Relaxed structures: monolayer SnSe2 on HfSiS

The learned potential PET-MAD placed the sheet on the contact. DFT then relaxed the sheet and the contact's outer planes.

The sheet on a slab of the contact (Hf48S48Se24Si48Sn12), relaxed in r2SCAN+rVV10:
180
Lattice="-11.4486 0 0 3.8162 -13.2197 0 0 0 34.6193" pbc="T T F"
S 1.59 -12.118 6.975
S -6.36 -11.016 6.975
S -2.862 -9.915 6.975
S 0.636 -8.813 6.975
S -7.314 -7.712 6.975
S -3.816 -6.61 6.975
S -0.318 -5.508 6.975
S -8.268 -4.407 6.975
S -4.77 -3.305 6.975
S -1.272 -2.203 6.975
S -9.222 -1.102 6.975
S -5.724 0 6.975
Hf -4.134 -12.118 7.955
Hf -0.636 -11.016 7.955
Hf 2.862 -9.915 7.955
Hf -5.088 -8.813 7.955
Hf -1.59 -7.712 7.955
Hf 1.908 -6.61 7.955
Hf -6.042 -5.508 7.955
Hf -2.544 -4.407 7.955
Hf 0.954 -3.305 7.955
Hf -6.996 -2.203 7.955
Hf -3.498 -1.102 7.955
Hf 0 0 7.955
Si -5.883 -12.669 10.076
Si -0.159 -12.669 10.076
Si -2.385 -11.567 10.076
Si 3.339 -11.567 10.076
Si -4.611 -10.466 10.076
Si 1.113 -10.466 10.076
Si -6.837 -9.364 10.076
Si -1.113 -9.364 10.076
Si -3.339 -8.262 10.076
Si 2.385 -8.262 10.076
Si -5.565 -7.161 10.076
Si 0.159 -7.161 10.076
Si -7.791 -6.059 10.076
Si -2.067 -6.059 10.076
Si -4.293 -4.957 10.076
Si 1.431 -4.957 10.076
Si -6.519 -3.856 10.076
Si -0.795 -3.856 10.076
Si -8.745 -2.754 10.076
Si -3.021 -2.754 10.076
Si -5.247 -1.653 10.076
Si 0.477 -1.653 10.076
Si -7.473 -0.551 10.076
Si -1.749 -0.551 10.076
Hf 1.59 -12.118 12.224
Hf -6.36 -11.016 12.224
Hf -2.862 -9.915 12.224
Hf 0.636 -8.813 12.224
Hf -7.314 -7.712 12.224
Hf -3.816 -6.61 12.224
Hf -0.318 -5.508 12.224
Hf -8.268 -4.407 12.224
Hf -4.77 -3.305 12.224
Hf -1.272 -2.203 12.224
Hf -9.222 -1.102 12.224
Hf -5.724 0 12.224
S -4.134 -12.118 13.092
S -0.636 -11.016 13.092
S 2.862 -9.915 13.092
S -5.088 -8.813 13.092
S -1.59 -7.712 13.092
S 1.908 -6.61 13.092
S -6.042 -5.508 13.092
S -2.544 -4.407 13.092
S 0.954 -3.305 13.092
S -6.996 -2.203 13.092
S -3.498 -1.102 13.092
S 0 0 13.092
S 1.59 -12.118 15.001
S -6.36 -11.016 15.001
S -2.862 -9.915 15.001
S 0.636 -8.813 15.001
S -7.314 -7.712 15.001
S -3.816 -6.61 15.001
S -0.318 -5.508 15.001
S -8.268 -4.407 15.001
S -4.77 -3.305 15.001
S -1.272 -2.203 15.001
S -9.222 -1.102 15.001
S -5.724 0 15.001
Hf -4.134 -12.118 15.872
Hf -0.636 -11.016 15.872
Hf 2.862 -9.915 15.872
Hf -5.088 -8.813 15.872
Hf -1.59 -7.712 15.872
Hf 1.908 -6.61 15.872
Hf -6.042 -5.508 15.872
Hf -2.544 -4.407 15.872
Hf 0.954 -3.305 15.872
Hf -6.996 -2.203 15.872
Hf -3.498 -1.102 15.872
Hf 0 0 15.872
Si -5.884 -12.668 18.008
Si -0.161 -12.671 18.031
Si -2.388 -11.571 18.005
Si 3.338 -11.567 18.031
Si -4.614 -10.467 18.031
Si 1.111 -10.468 18.002
Si -6.838 -9.364 18.007
Si -1.116 -9.366 18.027
Si -3.34 -8.264 18.004
Si 2.385 -8.261 18.028
Si -5.565 -7.161 18.031
Si 0.16 -7.16 17.999
Si -7.789 -6.057 18.006
Si -2.067 -6.06 18.027
Si -10.014 -4.954 18.027
Si -4.292 -4.957 18.006
Si -6.517 -3.855 18.032
Si -0.793 -3.853 18.002
Si -8.743 -2.751 18.006
Si -3.02 -2.755 18.031
Si -10.97 -1.65 18.031
Si -5.247 -1.654 18.007
Si -7.474 -0.551 18.032
Si -1.749 -0.551 18.005
Hf 1.585 -12.119 20.14
Hf -6.364 -11.016 20.147
Hf -2.868 -9.919 20.14
Hf 0.632 -8.813 20.13
Hf -7.314 -7.709 20.141
Hf -3.815 -6.612 20.139
Hf -0.313 -5.507 20.13
Hf -8.263 -4.402 20.145
Hf -4.767 -3.306 20.146
Hf -1.268 -2.203 20.141
Hf -5.729 -0.004 20.149
Hf -9.221 -1.099 20.151
S 3.811 -13.206 21.11
S -4.143 -12.125 21.109
S -0.656 -11.031 21.088
S 2.837 -9.902 21.101
S -5.095 -8.821 21.111
S -1.587 -7.725 21.076
S -9.541 -6.592 21.084
S -6.03 -5.508 21.114
S -2.518 -4.415 21.096
S -10.478 -3.287 21.092
S -6.99 -2.204 21.112
S -3.497 -1.113 21.107
Se -9.414 -0.671 24.316
Se -5.58 -0.624 24.327
Se -7.464 -10.563 24.42
Se -3.638 -10.517 24.398
Se -7.535 -4.02 24.373
Se -3.703 -3.985 24.416
Se 0.097 -4.031 24.433
Se -1.77 -0.654 24.375
Se 0.188 -10.522 24.457
Se -5.583 -7.28 24.459
Se -1.753 -7.263 24.517
Se 2.047 -7.314 24.503
Sn -5.568 -11.678 25.941
Sn -7.503 -1.767 25.875
Sn -3.686 -1.76 25.935
Sn 0.134 -1.773 25.938
Sn -1.756 -11.668 25.959
Sn 2.067 -11.68 26.009
Sn -9.409 -5.078 26.029
Sn -5.599 -5.068 25.998
Sn -7.478 -8.377 26.07
Sn -3.669 -8.366 26.06
Sn 0.153 -8.373 26.125
Sn -1.779 -5.069 26.071
Se -7.462 -12.803 27.531
Se -3.679 -12.8 27.491
Se 0.132 -12.796 27.538
Se -9.394 -2.832 27.518
Se -5.62 -2.826 27.507
Se -5.565 -9.512 27.599
Se -1.772 -9.513 27.626
Se 2.086 -9.513 27.647
Se -7.485 -6.149 27.612
Se -3.703 -6.15 27.625
Se -1.782 -2.826 27.555
Se 0.152 -6.15 27.658
